Relaxed crystal structures

Fe3Ni12Rh (P4/mmm), relaxed in r2SCAN:
{"group": "P4/mmm", "cell": {"a": 3.534, "c": 14.137}, "sites": [["Fe", "1a", 0, 0, 0], ["Fe", "2g", 0, 0, 0.2471], ["Ni", "1c", 0.5, 0.5, 0], ["Ni", "1d", 0.5, 0.5, 0.5], ["Ni", "2h", 0.5, 0.5, 0.2473], ["Ni", "4i", 0, 0.5, 0.1236], ["Ni", "4i", 0, 0.5, 0.3704], ["Rh", "1b", 0, 0, 0.5]]}

Ni12SiAs3 (P4/mmm), relaxed in r2SCAN:
{"group": "P4/mmm", "cell": {"a": 3.527, "c": 14.153}, "sites": [["Ni", "1a", 0, 0, 0], ["Ni", "1b", 0, 0, 0.5], ["Ni", "2g", 0, 0, 0.2471], ["Ni", "4i", 0, 0.5, 0.1196], ["Ni", "4i", 0, 0.5, 0.3732], ["Si", "1c", 0.5, 0.5, 0], ["As", "1d", 0.5, 0.5, 0.5], ["As", "2h", 0.5, 0.5, 0.2463]]}

WNi12Ga3 (P4/mmm), relaxed in r2SCAN:
{"group": "P4/mmm", "cell": {"a": 3.561, "c": 14.13}, "sites": [["W", "1a", 0, 0, 0], ["Ni", "1c", 0.5, 0.5, 0], ["Ni", "1d", 0.5, 0.5, 0.5], ["Ni", "2h", 0.5, 0.5, 0.2503], ["Ni", "4i", 0, 0.5, 0.1247], ["Ni", "4i", 0, 0.5, 0.3765], ["Ga", "1b", 0, 0, 0.5], ["Ga", "2g", 0, 0, 0.2555]]}

VFe3Ni12 (P4/mmm), relaxed in r2SCAN:
{"group": "P4/mmm", "cell": {"a": 3.514, "c": 14.075}, "sites": [["V", "1a", 0, 0, 0], ["Fe", "1b", 0, 0, 0.5], ["Fe", "2g", 0, 0, 0.2516], ["Ni", "1c", 0.5, 0.5, 0], ["Ni", "1d", 0.5, 0.5, 0.5], ["Ni", "2h", 0.5, 0.5, 0.2496], ["Ni", "4i", 0, 0.5, 0.1242], ["Ni", "4i", 0, 0.5, 0.3751]]}

WFe3Ni12 (P4/mmm), relaxed in r2SCAN:
{"group": "P4/mmm", "cell": {"a": 3.536, "c": 14.149}, "sites": [["W", "1a", 0, 0, 0], ["Fe", "1b", 0, 0, 0.5], ["Fe", "2g", 0, 0, 0.2561], ["Ni", "1c", 0.5, 0.5, 0], ["Ni", "1d", 0.5, 0.5, 0.5], ["Ni", "2h", 0.5, 0.5, 0.252], ["Ni", "4i", 0, 0.5, 0.1276], ["Ni", "4i", 0, 0.5, 0.3766]]}
